Relaxed point defects in Lu2Ge2O7 (Fd-3m)

Each is one defect in a periodic cell, named by the atoms that it adds and removes. Nearby atoms may have rearranged, and its site needn't be the most stable one. Unless it was free, the lattice is the bulk crystal's, which may come from another functional.

One interstitial Ge atom (Ge17Lu16O56, charge +2), loosely relaxed in r2SCAN:
89
Lattice="0 9.8146 0 -9.8146 0 0 0 0 9.8146" pbc="T T T"
Ge -0.015 0.01 0.009
Ge -4.899 4.893 0.009
O -6.099 3.621 0.743
O -1.287 8.623 0.742
O -3.871 1.036 1.034
O -6.677 1.179 1.178
O -8.525 3.264 1.204
O -5.693 6.095 1.234
O -1.644 6.197 1.204
O -3.729 8.045 1.177
O -8.627 9.03 1.234
O -0.699 1.281 1.285
O -3.625 4.208 1.281
O -8.606 6.117 1.252
O -6.174 8.549 1.634
O -1.127 3.78 1.873
Lu -5.102 2.304 2.302
Lu -2.603 9.618 2.297
Ge -4.959 7.354 2.44
Ge -7.368 9.763 2.44
Ge -9.563 2.462 2.46
Ge -2.373 2.53 2.536
Lu -7.324 4.945 2.479
Ge -2.447 5.157 2.46
Lu -9.776 7.398 2.481
O -8.524 1.206 3.263
O -3.703 6.197 3.262
O -6.097 0.743 3.619
O -6.069 3.648 3.648
O -4.163 8.625 3.619
O -1.259 8.654 3.647
O -8.949 3.708 3.705
O -1.2 5.773 3.705
O -6.141 6.588 3.681
O -8.134 8.582 3.681
O -1.124 1.874 3.785
O -3.036 3.783 3.781
O -8.575 6.148 4.15
O -3.625 1.284 4.211
Ge -4.898 0.01 4.892
Lu -7.325 2.481 4.945
Ge -9.791 4.932 4.931
Lu -4.917 4.915 4.912
Ge -7.356 7.366 4.913
Lu -2.428 7.4 4.944
Lu -9.809 9.807 4.913
Ge -2.447 2.462 5.161
O -6.13 8.592 5.646
O -1.202 3.708 5.773
O -5.694 1.234 6.095
O -8.607 1.255 6.116
O -8.576 4.151 6.147
O -6.583 6.128 6.127
O -3.654 6.118 6.115
O -0.757 6.148 6.146
O -8.595 8.14 6.127
O -3.674 9.03 6.095
O -1.644 1.206 6.199
O -3.703 3.265 6.198
O -6.141 3.682 6.587
O -1.226 8.583 6.587
Lu -4.931 7.312 7.311
Lu -7.411 9.791 7.309
Ge -4.961 2.44 7.353
Lu -9.778 2.48 7.4
Ge -7.357 4.915 7.365
Lu -2.427 4.946 7.397
Ge -9.809 7.367 7.365
Ge -2.468 9.763 7.355
O -3.73 1.18 8.044
O -8.596 6.128 8.138
O -6.175 1.635 8.548
O -6.243 8.48 8.478
O -3.274 8.549 8.548
O -1.288 0.744 8.625
O -4.167 3.621 8.623
O -8.135 3.682 8.581
O -6.131 5.648 8.591
O -1.227 6.588 8.58
O -9.075 8.593 8.591
O -1.261 3.648 8.653
O -8.628 1.235 9.03
O -3.674 6.095 9.028
Lu -2.609 2.305 9.619
Lu -5.039 9.69 9.691
Ge -7.369 2.441 9.762
Lu -9.81 4.915 9.804
Lu -7.411 7.312 9.79
Ge -2.468 7.354 9.761

One interstitial Ge atom (Ge17Lu16O56, charge +3, atomic moments summing to 0.9 μB), loosely relaxed in r2SCAN:
89
Lattice="0 9.8146 0 -9.8146 0 0 0 0 9.8146" pbc="T T T"
Ge -0.017 0.003 0.003
Ge -4.905 4.891 0.002
O -6.111 3.63 0.74
O -1.278 8.611 0.74
O -3.768 1.14 1.139
O -6.668 1.182 1.18
O -8.539 3.264 1.198
O -8.597 6.127 1.238
O -5.681 6.089 1.24
O -1.644 6.184 1.199
O -3.727 8.053 1.18
O -8.634 9.042 1.241
O -0.756 1.289 1.291
O -3.618 4.152 1.288
O -6.164 8.559 1.643
O -1.177 3.731 1.84
Lu -5.175 2.327 2.325
Lu -2.582 9.546 2.323
Ge -2.458 5.157 2.449
Ge -4.964 7.349 2.445
Ge -7.373 9.759 2.445
Ge -9.564 2.451 2.45
Ge -2.38 2.523 2.527
Lu -7.334 4.957 2.485
Lu -9.766 7.389 2.486
O -8.537 1.2 3.263
O -3.709 6.183 3.263
O -6.11 0.741 3.629
O -4.167 8.611 3.629
O -1.174 1.84 3.733
O -8.977 3.698 3.696
O -6.095 3.664 3.663
O -3.069 3.731 3.73
O -1.211 5.745 3.696
O -6.147 6.592 3.684
O -8.131 8.576 3.684
O -1.245 8.628 3.663
O -8.58 6.143 4.148
O -3.617 1.29 4.152
Ge -4.905 0.003 4.89
Ge -9.797 4.926 4.925
Lu -4.953 4.932 4.931
Ge -7.358 7.366 4.919
Lu -9.792 9.771 4.93
Lu -7.334 2.486 4.956
Lu -2.422 7.389 4.955
Ge -2.457 2.451 5.158
O -1.211 3.698 5.745
O -6.13 8.593 5.661
O -8.596 1.24 6.125
O -5.681 1.241 6.089
O -8.58 4.149 6.142
O -6.585 6.133 6.132
O -3.669 6.127 6.125
O -0.759 6.143 6.142
O -8.59 8.139 6.132
O -3.667 9.042 6.089
O -1.644 1.2 6.185
O -3.709 3.265 6.184
O -6.147 3.685 6.591
O -1.223 8.577 6.591
Ge -4.965 2.446 7.348
Lu -4.933 7.334 7.332
Lu -7.389 9.79 7.331
Ge -2.462 9.759 7.349
Lu -9.766 2.486 7.388
Ge -7.358 4.92 7.365
Lu -2.422 4.958 7.387
Ge -9.803 7.366 7.364
O -3.727 1.182 8.053
O -8.591 6.133 8.137
O -6.186 8.538 8.536
O -1.278 0.741 8.612
O -6.165 1.644 8.557
O -4.168 3.631 8.61
O -8.131 3.685 8.575
O -1.245 3.664 8.627
O -6.13 5.662 8.592
O -1.223 6.592 8.574
O -9.061 8.593 8.592
O -3.265 8.558 8.557
O -8.634 1.241 9.042
O -3.667 6.089 9.041
Lu -2.584 2.327 9.546
Lu -4.987 9.737 9.737
Ge -7.374 2.446 9.757
Lu -9.791 4.932 9.769
Lu -7.39 7.333 9.788
Ge -2.462 7.349 9.757

One interstitial Ge atom (Ge17Lu16O56, charge +1, atomic moments summing to 0.9 μB), loosely relaxed in r2SCAN:
89
Lattice="0 9.8146 0 -9.8146 0 0 0 0 9.8146" pbc="T T T"
Ge -0.02 0.007 0.006
Ge -4.901 4.889 0.006
O -6.099 3.616 0.742
O -1.292 8.623 0.742
O -3.87 1.038 1.033
O -6.673 1.177 1.178
O -8.515 3.276 1.193
O -5.7 6.097 1.231
O -1.633 6.207 1.193
O -3.731 8.049 1.178
O -8.625 9.023 1.231
O -0.705 1.269 1.265
O -3.639 4.203 1.263
O -8.605 6.118 1.256
O -6.177 8.546 1.628
O -1.12 3.788 1.873
Lu -5.085 2.303 2.304
Lu -2.605 9.636 2.303
Ge -4.963 7.355 2.439
Ge -7.367 9.76 2.439
Ge -9.548 2.456 2.452
Lu -7.323 4.941 2.483
Ge -2.452 5.174 2.452
Lu -9.781 7.4 2.484
Ge -2.354 2.552 2.556
O -8.515 1.196 3.269
O -3.713 6.206 3.268
O -6.101 0.74 3.618
O -6.063 3.646 3.645
O -4.167 8.621 3.618
O -1.262 8.661 3.645
O -8.933 3.711 3.712
O -1.197 5.789 3.712
O -6.145 6.586 3.681
O -8.137 8.578 3.681
O -1.119 1.871 3.792
O -3.038 3.788 3.791
O -8.571 6.152 4.148
O -3.642 1.266 4.2
Ge -4.901 0.007 4.889
Lu -0.001 0.004 4.907
Lu -7.323 2.486 4.941
Ge -9.788 4.935 4.933
Lu -4.905 4.909 4.907
Ge -7.358 7.365 4.913
Lu -2.423 7.401 4.941
Ge -2.454 2.455 5.176
O -6.133 8.59 5.649
O -1.196 3.712 5.791
O -5.7 1.232 6.095
O -8.604 1.258 6.116
O -8.57 4.152 6.15
O -6.579 6.129 6.128
O -3.65 6.119 6.116
O -0.757 6.153 6.149
O -8.595 8.144 6.128
O -3.676 9.023 6.096
O -1.634 1.195 6.208
O -3.714 3.274 6.207
O -6.146 3.68 6.586
O -1.229 8.577 6.586
Lu -4.933 7.312 7.31
Lu -7.411 9.789 7.309
Ge -4.963 2.438 7.355
Lu -9.781 2.484 7.4
Ge -7.357 4.914 7.364
Lu -2.423 4.943 7.399
Ge -9.809 7.366 7.364
Ge -2.47 9.76 7.356
O -3.729 1.18 8.044
O -8.594 6.129 8.141
O -6.176 1.625 8.546
O -6.243 8.48 8.479
O -3.283 8.547 8.546
O -1.292 0.741 8.622
O -4.169 3.617 8.622
O -8.137 3.681 8.575
O -6.134 5.648 8.59
O -1.228 6.586 8.575
O -9.075 8.589 8.59
O -1.263 3.646 8.66
O -8.625 1.231 9.021
O -3.677 6.097 9.021
Lu -2.607 2.304 9.634
Lu -5.035 9.69 9.696
Ge -7.366 2.439 9.759
Lu -9.813 4.911 9.812
Lu -7.412 7.312 9.788
Ge -2.469 7.357 9.759

O in place of one Lu atom (Ge16Lu15O57, charge +1, atomic moments summing to 1.8 μB), loosely relaxed in r2SCAN:
88
Lattice="0 9.8146 0 -9.8146 0 0 0 0 9.8146" pbc="T T T"
Ge -7.354 2.461 0.023
Ge -0.002 9.813 0.018
O -6.118 3.696 0.769
O -1.239 8.575 0.775
O -6.594 1.244 1.238
O -3.693 1.224 1.231
O -0.766 1.219 1.245
O -8.571 3.22 1.238
O -3.662 4.172 1.239
O -8.59 6.122 1.231
O -5.643 6.153 1.239
O -8.596 9.049 1.245
O -1.736 6.138 1.266
O -3.676 8.078 1.266
O -1.175 3.66 1.639
O -6.155 8.639 1.639
Ge -2.364 4.816 2.436
Lu -0.002 7.367 2.436
Ge -4.998 7.451 2.436
Lu -2.447 9.813 2.436
Ge -7.365 0.039 2.46
Ge -9.776 2.449 2.461
Lu -4.892 2.5 2.522
Lu -7.314 4.922 2.522
O -8.572 1.243 3.236
O -3.733 6.082 3.372
O -3.078 3.531 3.584
O -6.283 6.736 3.584
O -6.114 0.761 3.688
O -1.19 1.659 3.691
O -9.054 3.7 3.687
O -6.108 3.707 3.689
O -1.265 5.669 3.691
O -4.146 8.549 3.691
O -8.155 8.624 3.691
O -1.214 8.6 3.693
O -3.65 1.168 4.164
O -8.646 6.165 4.164
O -4.384 5.43 4.491
Lu -9.763 0.051 4.879
Ge -2.434 2.393 4.931
Ge -0.019 4.898 4.916
Ge -7.422 7.38 4.931
Ge -4.916 9.796 4.916
Lu -7.26 2.554 4.961
Lu -2.348 7.466 5
O -1.232 3.659 5.679
O -3.841 5.974 5.721
O -6.156 8.582 5.679
O -1.659 1.179 6.148
O -8.557 1.257 6.132
O -8.636 8.155 6.148
O -5.661 1.207 6.157
O -3.609 3.108 6.205
O -8.608 4.153 6.156
O -0.834 6.131 6.154
O -6.706 6.205 6.205
O -3.683 8.98 6.154
O -1.243 8.572 6.63
O -6.2 3.614 6.709
Lu -2.531 4.79 7.283
Lu -5.024 7.283 7.283
Lu -7.372 0.011 7.381
Lu -9.803 2.442 7.38
Ge -4.901 2.426 7.378
Ge -7.388 4.914 7.378
Ge -0.016 7.353 7.398
Ge -2.462 9.799 7.398
O -3.684 1.2 8.156
O -8.615 6.13 8.157
O -1.268 3.698 8.55
O -6.116 8.546 8.55
O -1.229 0.768 8.605
O -6.136 1.66 8.609
O -8.154 3.679 8.609
O -4.141 3.661 8.597
O -6.153 5.673 8.597
O -1.228 6.583 8.62
O -9.047 8.585 8.606
O -3.231 8.587 8.62
O -3.693 6.121 8.941
O -8.588 1.226 9.056
Lu -4.914 0.01 9.791
Lu -2.45 2.432 9.81
Lu -9.804 4.9 9.792
Ge -4.905 4.909 9.81
Ge -2.47 7.344 9.8
Lu -7.382 7.364 9.81

O in place of one Lu atom (Ge16Lu15O57, charge -1), loosely relaxed in r2SCAN:
88
Lattice="0 9.8146 0 -9.8146 0 0 0 0 9.8146" pbc="T T T"
Ge -7.353 2.468 0.003
Ge -4.923 4.899 0.009
Lu -0.027 4.918 0.021
Lu -7.371 7.372 -0.001
Lu -4.898 9.791 0.022
O -1.235 8.585 0.763
O -6.136 3.684 0.869
O -6.597 1.209 1.174
O -0.785 1.221 1.209
O -8.614 3.221 1.172
O -3.676 4.135 1.215
O -5.685 6.144 1.219
O -1.658 6.123 1.201
O -3.697 8.16 1.202
O -8.599 9.037 1.208
O -3.703 1.263 1.265
O -8.557 6.116 1.267
O -1.217 3.684 1.654
O -6.136 8.602 1.655
Ge -7.36 0.001 2.416
Ge -0.004 2.46 2.416
Lu -0.022 7.363 2.444
Lu -2.462 9.799 2.447
Ge -2.459 4.906 2.456
Ge -4.912 7.361 2.458
Lu -4.783 2.55 2.553
Lu -7.268 5.041 2.56
O -3.605 6.214 3.098
O -8.568 1.252 3.169
O -3.111 3.584 3.597
O -6.234 6.71 3.603
O -6.14 0.82 3.652
O -1.187 1.647 3.672
O -9.001 3.682 3.652
O -1.208 5.654 3.662
O -1.275 8.546 3.683
O -8.174 8.633 3.671
O -4.167 8.611 3.664
O -6.024 3.786 3.997
O -3.671 1.222 4.141
O -8.597 6.15 4.143
Lu -7.465 2.354 4.794
Lu -2.588 7.231 4.825
Ge -4.913 0.017 4.897
Ge -2.418 2.441 4.9
Ge -9.805 4.91 4.898
Ge -7.381 7.405 4.902
Lu -0.077 9.746 4.951
O -5.443 4.404 5.259
O -1.165 3.645 5.65
O -6.178 8.659 5.651
O -8.606 1.217 6.112
O -1.651 1.168 6.116
O -5.684 1.27 6.113
O -8.553 4.14 6.113
O -3.715 6.106 6.135
O -0.771 6.104 6.128
O -8.656 8.173 6.116
O -3.719 9.053 6.13
O -3.484 3.056 6.286
O -6.77 6.344 6.295
O -6.056 3.768 6.428
O -1.265 8.557 6.584
Lu -2.531 4.866 7.282
Lu -4.954 7.294 7.277
Ge -4.804 2.378 7.351
Lu -0.011 2.454 7.36
Ge -7.444 5.017 7.353
Ge -0.05 7.357 7.353
Lu -7.375 9.812 7.364
Ge -2.464 9.773 7.353
O -3.683 1.158 8.192
O -8.666 6.136 8.194
O -6.147 1.742 8.527
O -8.079 3.673 8.526
O -1.229 0.765 8.572
O -4.181 3.657 8.593
O -1.23 3.686 8.583
O -6.166 5.641 8.597
O -1.258 6.592 8.578
O -9.058 8.592 8.572
O -6.136 8.592 8.583
O -3.231 8.566 8.58
O -8.588 1.232 9.026
O -3.71 6.114 9.053
Lu -2.448 2.45 9.813
Ge -2.474 7.347 9.796
Ge -0.009 9.814 9.797

O in place of one Lu atom (Ge16Lu15O57, charge -3), loosely relaxed in r2SCAN:
88
Lattice="0 9.8146 0 -9.8146 0 0 0 0 9.8146" pbc="T T T"
Ge -7.371 2.442 0.002
O -6.146 3.672 0.756
O -1.242 8.571 0.766
O -6.617 1.216 1.215
O -3.708 1.225 1.22
O -0.789 1.208 1.208
O -8.603 3.196 1.213
O -3.69 4.109 1.201
O -8.592 6.102 1.222
O -5.706 6.127 1.198
O -1.666 6.109 1.194
O -3.704 8.149 1.193
O -8.606 9.026 1.208
O -1.217 3.664 1.633
O -6.148 8.599 1.631
Ge -7.373 0.004 2.442
Ge -9.814 2.443 2.444
Ge -2.471 4.88 2.431
Ge -4.932 7.344 2.428
Lu -0.013 7.334 2.429
Lu -2.481 9.803 2.433
Lu -4.848 2.54 2.539
Lu -7.275 4.965 2.541
O -3.612 6.203 3.051
O -8.605 1.211 3.197
O -3.117 3.572 3.572
O -6.245 6.702 3.569
O -6.146 0.756 3.673
O -1.219 1.631 3.665
O -9.057 3.671 3.671
O -6.137 3.678 3.68
O -1.234 5.652 3.651
O -8.184 8.598 3.666
O -4.166 8.582 3.65
O -1.264 8.55 3.668
O -3.69 1.201 4.108
O -8.616 6.126 4.11
Lu -2.575 7.242 4.753
Ge -2.471 2.432 4.883
Ge -0.007 4.887 4.887
Ge -7.385 7.344 4.88
Ge -4.926 9.81 4.888
Lu -0.019 9.797 4.901
Lu -7.275 2.54 4.969
O -1.233 3.653 5.649
O -6.16 8.578 5.652
O -3.953 5.849 5.856
O -8.592 1.226 6.11
O -5.705 1.197 6.128
O -1.665 1.194 6.11
O -8.616 4.111 6.127
O -0.726 6.099 6.098
O -8.619 8.148 6.112
O -3.714 9.09 6.096
O -3.613 3.052 6.203
O -6.764 6.199 6.199
O -1.208 8.606 6.588
O -6.244 3.569 6.702
O -3.078 6.74 6.739
Lu -2.569 4.748 7.247
Lu -5.065 7.231 7.234
Ge -4.932 2.431 7.345
Lu -0.022 2.436 7.34
Ge -7.385 4.879 7.345
Ge -0.033 7.335 7.335
Lu -7.381 9.803 7.339
Ge -2.48 9.782 7.333
O -3.704 1.193 8.149
O -8.62 6.111 8.148
O -6.142 8.545 8.547
O -1.24 0.763 8.571
O -6.148 1.63 8.598
O -8.183 3.665 8.598
O -4.166 3.652 8.582
O -1.263 3.67 8.553
O -6.161 5.653 8.578
O -1.21 6.587 8.604
O -9.049 8.573 8.572
O -3.222 8.608 8.608
O -8.606 1.207 9.026
O -3.715 6.095 9.089
Lu -2.475 2.438 9.797
Ge -4.927 4.887 9.81
Lu -0.022 4.895 9.792
Lu -7.384 7.338 9.806
Ge -2.48 7.333 9.782
Lu -4.91 9.792 9.79
Ge -0.021 9.793 9.794

O in place of one Lu atom (Ge16Lu15O57, charge -5), loosely relaxed in r2SCAN:
88
Lattice="0 9.8146 0 -9.8146 0 0 0 0 9.8146" pbc="T T T"
O -6.146 3.669 0.742
O -1.22 8.586 0.822
O -6.614 1.224 1.224
O -3.685 1.22 1.22
O -0.78 1.217 1.214
O -8.596 3.201 1.219
O -3.695 4.093 1.181
O -8.599 6.125 1.219
O -5.722 6.119 1.181
O -1.677 6.111 1.215
O -3.701 8.138 1.217
O -8.594 9.035 1.213
O -1.216 3.671 1.623
O -6.141 8.601 1.62
Ge -0.004 2.44 2.439
Ge -2.489 4.88 2.43
Ge -4.934 7.327 2.429
Ge -7.375 9.812 2.438
Lu -4.861 2.52 2.518
Lu -7.295 4.955 2.522
Lu -0.061 7.332 2.462
Lu -2.487 9.754 2.466
O -3.651 6.165 3.021
O -8.597 1.219 3.197
O -3.115 3.525 3.526
O -6.292 6.701 3.522
O -6.171 3.643 3.643
O -6.15 0.743 3.671
O -1.216 1.621 3.67
O -9.072 3.667 3.668
O -1.258 5.628 3.665
O -1.313 8.502 3.741
O -8.195 8.599 3.671
O -4.191 8.561 3.664
O -3.697 1.182 4.093
O -8.636 6.119 4.093
Ge -2.488 2.428 4.88
Ge -0.021 4.886 4.886
Lu -2.707 7.117 4.919
Ge -7.387 7.326 4.877
Ge -4.927 9.796 4.889
Lu -0.041 9.773 4.917
Lu -7.293 2.52 4.955
O -1.256 3.664 5.627
O -6.152 8.557 5.627
O -4.145 5.659 5.661
O -8.598 1.217 6.125
O -5.721 1.179 6.121
O -1.673 1.214 6.11
O -8.638 4.092 6.12
O -0.707 6.11 6.109
O -8.597 8.135 6.111
O -3.704 9.119 6.109
O -3.646 3.022 6.168
O -6.795 6.158 6.159
O -6.289 3.523 6.701
O -1.061 8.751 6.663
O -2.813 7.012 7.013
Lu -2.699 4.919 7.115
Lu -4.907 7.107 7.105
Ge -4.932 2.429 7.327
Lu -0.06 2.459 7.333
Ge -7.389 4.876 7.326
Lu -7.35 9.757 7.327
Ge -0.035 7.352 7.353
Ge -2.461 9.778 7.352
O -3.702 1.216 8.14
O -8.599 6.111 8.135
O -1.311 3.74 8.503
O -6.075 8.504 8.507
O -1.22 0.819 8.586
O -6.141 1.621 8.601
O -8.192 3.669 8.599
O -4.188 3.666 8.558
O -6.149 5.626 8.553
O -8.994 8.587 8.589
O -1.064 6.66 8.749
O -3.137 8.763 8.763
O -8.595 1.213 9.035
O -3.709 6.114 9.117
Ge -7.375 2.438 9.812
Lu -2.48 2.461 9.756
Ge -4.927 4.888 9.794
Lu -0.039 4.915 9.776
Lu -7.355 7.329 9.762
Ge -2.461 7.352 9.779
Lu -4.886 9.777 9.777
Ge -0.009 9.803 9.804

O in place of one Lu atom (Ge16Lu15O57, charge -2, atomic moments summing to 0.9 μB), loosely relaxed in r2SCAN:
88
Lattice="0 9.8146 0 -9.8146 0 0 0 0 9.8146" pbc="T T T"
Ge -7.375 2.44 0.005
O -6.145 3.671 0.753
O -1.242 8.571 0.761
O -6.613 1.215 1.212
O -3.711 1.222 1.224
O -0.79 1.208 1.209
O -8.602 3.202 1.211
O -3.689 4.106 1.204
O -8.591 6.106 1.225
O -5.708 6.127 1.202
O -1.667 6.115 1.194
O -3.7 8.146 1.194
O -8.606 9.025 1.209
O -1.221 3.663 1.639
O -6.151 8.595 1.638
Ge -7.371 0.005 2.434
Ge -9.81 2.443 2.435
Ge -2.465 4.886 2.418
Ge -4.929 7.35 2.418
Lu -0.021 7.34 2.426
Lu -2.475 9.795 2.426
Lu -4.867 2.532 2.527
Lu -7.281 4.949 2.53
O -3.624 6.19 3.056
O -8.607 1.207 3.199
O -3.117 3.576 3.578
O -6.239 6.699 3.577
O -6.148 0.755 3.672
O -1.218 1.639 3.663
O -9.059 3.668 3.671
O -6.132 3.682 3.683
O -1.239 5.649 3.652
O -8.175 8.597 3.664
O -4.166 8.576 3.651
O -1.263 8.552 3.672
O -3.688 1.204 4.107
O -8.613 6.127 4.107
Lu -2.569 7.246 4.752
Ge -2.462 2.422 4.883
Ge -0.004 4.887 4.887
Ge -7.392 7.35 4.883
Ge -4.927 9.81 4.888
Lu -0.021 9.792 4.894
Lu -7.28 2.535 4.954
O -1.236 3.651 5.652
O -6.162 8.576 5.652
O -3.955 5.855 5.864
O -8.592 1.221 6.101
O -5.706 1.204 6.128
O -1.668 1.193 6.113
O -8.61 4.109 6.127
O -0.723 6.1 6.098
O -8.621 8.146 6.112
O -3.714 9.093 6.097
O -3.616 3.052 6.197
O -6.763 6.198 6.196
O -1.208 8.607 6.584
O -6.231 3.583 6.693
O -3.073 6.744 6.74
Lu -0.011 2.43 7.344
Lu -2.562 4.763 7.259
Lu -5.056 7.247 7.255
Ge -0.034 7.332 7.341
Lu -7.383 9.803 7.347
Ge -2.483 9.78 7.34
Ge -4.931 2.421 7.356
Ge -7.393 4.884 7.355
O -3.701 1.196 8.147
O -8.619 6.114 8.147
O -1.242 0.762 8.57
O -6.154 1.639 8.595
O -8.175 3.661 8.594
O -4.164 3.652 8.577
O -1.261 3.668 8.554
O -6.161 5.651 8.575
O -1.213 6.584 8.604
O -9.053 8.572 8.57
O -6.145 8.55 8.55
O -3.229 8.603 8.605
O -8.606 1.208 9.026
O -3.716 6.096 9.09
Lu -2.475 2.429 9.802
Ge -4.927 4.888 9.811
Lu -0.019 4.898 9.795
Lu -7.384 7.343 9.801
Ge -2.48 7.334 9.781
Lu -4.916 9.79 9.793
Ge -0.02 9.794 9.795

O in place of one Lu atom (Ge16Lu15O57, charge -4, atomic moments summing to 0.9 μB), loosely relaxed in r2SCAN:
88
Lattice="0 9.8146 0 -9.8146 0 0 0 0 9.8146" pbc="T T T"
Ge -7.375 2.439 0.002
O -6.145 3.67 0.746
O -1.231 8.582 0.795
O -6.613 1.219 1.219
O -3.698 1.222 1.221
O -0.785 1.213 1.213
O -8.597 3.201 1.218
O -3.693 4.099 1.19
O -8.594 6.116 1.222
O -5.715 6.122 1.19
O -1.669 6.113 1.209
O -3.701 8.146 1.209
O -8.601 9.03 1.213
O -1.215 3.669 1.626
O -6.146 8.599 1.626
Ge -7.375 0.002 2.44
Ge -9.813 2.439 2.44
Ge -2.479 4.879 2.429
Ge -4.936 7.335 2.428
Lu -4.863 2.53 2.53
Lu -7.284 4.953 2.531
Lu -0.035 7.332 2.451
Lu -2.482 9.78 2.451
O -3.635 6.18 3.033
O -8.598 1.217 3.201
O -3.116 3.546 3.546
O -6.269 6.699 3.546
O -6.146 0.747 3.67
O -1.216 1.626 3.669
O -9.067 3.669 3.67
O -6.15 3.665 3.665
O -1.248 5.636 3.661
O -1.294 8.52 3.711
O -8.189 8.599 3.669
O -4.179 8.566 3.661
O -3.692 1.189 4.099
O -8.625 6.122 4.099
Lu -2.651 7.164 4.831
Ge -2.479 2.429 4.879
Ge -0.012 4.888 4.888
Ge -7.386 7.335 4.879
Ge -4.926 9.802 4.888
Lu -0.033 9.781 4.916
Lu -7.283 2.531 4.954
O -1.248 3.661 5.636
O -6.152 8.565 5.637
O -4.091 5.722 5.723
O -8.593 1.221 6.116
O -5.715 1.188 6.123
O -1.669 1.209 6.113
O -8.626 4.099 6.123
O -0.704 6.106 6.106
O -8.606 8.145 6.113
O -3.707 9.112 6.105
O -3.635 3.033 6.18
O -6.781 6.179 6.179
O -1.134 8.68 6.631
O -6.269 3.545 6.701
O -2.918 6.898 6.897
Lu -2.649 4.832 7.164
Lu -4.984 7.162 7.164
Ge -4.935 2.429 7.336
Lu -0.035 2.451 7.333
Ge -7.386 4.879 7.336
Ge -0.026 7.345 7.346
Lu -7.363 9.78 7.333
Ge -2.469 9.788 7.345
O -3.701 1.208 8.145
O -8.606 6.113 8.145
O -1.294 3.711 8.521
O -6.103 8.52 8.521
O -1.231 0.795 8.582
O -6.146 1.625 8.6
O -8.189 3.668 8.599
O -4.178 3.662 8.566
O -6.152 5.636 8.565
O -9.02 8.582 8.583
O -1.136 6.629 8.679
O -3.183 8.68 8.681
O -8.601 1.212 9.03
O -3.709 6.107 9.111
Lu -2.481 2.451 9.78
Ge -4.926 4.888 9.802
Lu -0.033 4.916 9.782
Lu -7.364 7.333 9.781
Ge -2.469 7.345 9.789
Lu -4.897 9.781 9.781
Ge -0.012 9.802 9.803

O in place of one Ge atom (Ge15Lu16O57, charge +2, atomic moments summing to 1.7 μB), loosely relaxed in r2SCAN:
88
Lattice="0 9.8146 0 -9.8146 0 0 0 0 9.8146" pbc="T T T"
Ge -7.34 2.484 0.035
Lu -7.334 7.362 0.025
Lu -4.898 9.805 0.002
O -0.478 0.012 0.429
O -6.135 3.692 0.803
O -1.224 8.733 0.907
O -0.919 1.097 1.21
O -6.609 1.223 1.218
O -3.689 1.239 1.234
O -8.622 3.186 1.213
O -3.668 4.164 1.208
O -8.583 6.114 1.233
O -5.664 6.14 1.228
O -1.669 6.192 1.227
O -3.642 8.123 1.236
O -8.5 8.882 1.322
O -1.23 3.632 1.667
O -6.09 8.605 1.697
Ge -2.454 4.909 2.449
Ge -7.33 0.022 2.474
Ge -9.777 2.513 2.52
Lu -4.913 2.473 2.459
Lu -7.333 4.931 2.466
Lu -9.781 7.312 2.531
Ge -4.898 7.348 2.463
Lu -2.586 0.004 2.586
O -8.621 1.208 3.194
O -3.669 6.138 3.23
O -1.241 1.697 3.636
O -6.137 0.792 3.689
O -9.015 3.699 3.701
O -6.137 3.683 3.689
O -3.233 3.683 3.666
O -1.213 5.655 3.664
O -6.137 6.583 3.677
O -8.109 8.597 3.698
O -4.16 8.587 3.697
O -1.238 8.581 3.683
O -8.598 6.144 4.15
O -3.698 1.235 4.157
Ge -4.926 0.004 4.927
Lu -0.004 0.01 4.892
Lu -7.345 2.47 4.941
Ge -2.465 2.473 4.897
Lu -4.901 4.91 4.894
Ge -0.001 4.909 4.922
Ge -7.351 7.351 4.913
Lu -2.462 7.354 4.91
O -1.229 3.678 5.663
O -6.14 8.585 5.679
O -8.592 1.225 6.112
O -5.69 1.229 6.137
O -1.697 1.22 6.091
O -3.683 3.235 6.134
O -8.598 4.153 6.149
O -6.589 6.14 6.141
O -3.689 6.135 6.131
O -0.808 6.129 6.13
O -8.609 8.119 6.114
O -3.693 9.033 6.14
O -6.146 3.682 6.584
O -1.222 8.605 6.606
Ge -4.925 2.465 7.342
Lu -0.012 2.455 7.345
Lu -2.466 4.885 7.33
Lu -4.939 7.349 7.342
Ge -0.039 7.347 7.326
Lu -7.353 9.789 7.328
Ge -2.475 9.813 7.337
Ge -7.358 4.912 7.359
O -3.726 1.221 8.115
O -8.61 6.139 8.121
O -1.308 0.93 8.495
O -8.853 8.481 8.517
O -6.151 1.698 8.592
O -8.125 3.71 8.615
O -4.163 3.67 8.592
O -1.235 3.704 8.579
O -6.147 5.674 8.593
O -1.221 6.633 8.609
O -6.113 8.589 8.589
O -3.198 8.614 8.619
O -8.484 1.294 8.856
O -3.702 6.119 9.011
Lu -2.532 2.5 9.767
Ge -4.924 4.911 9.811
Lu -0.004 4.916 9.808
Ge -2.523 7.307 9.772
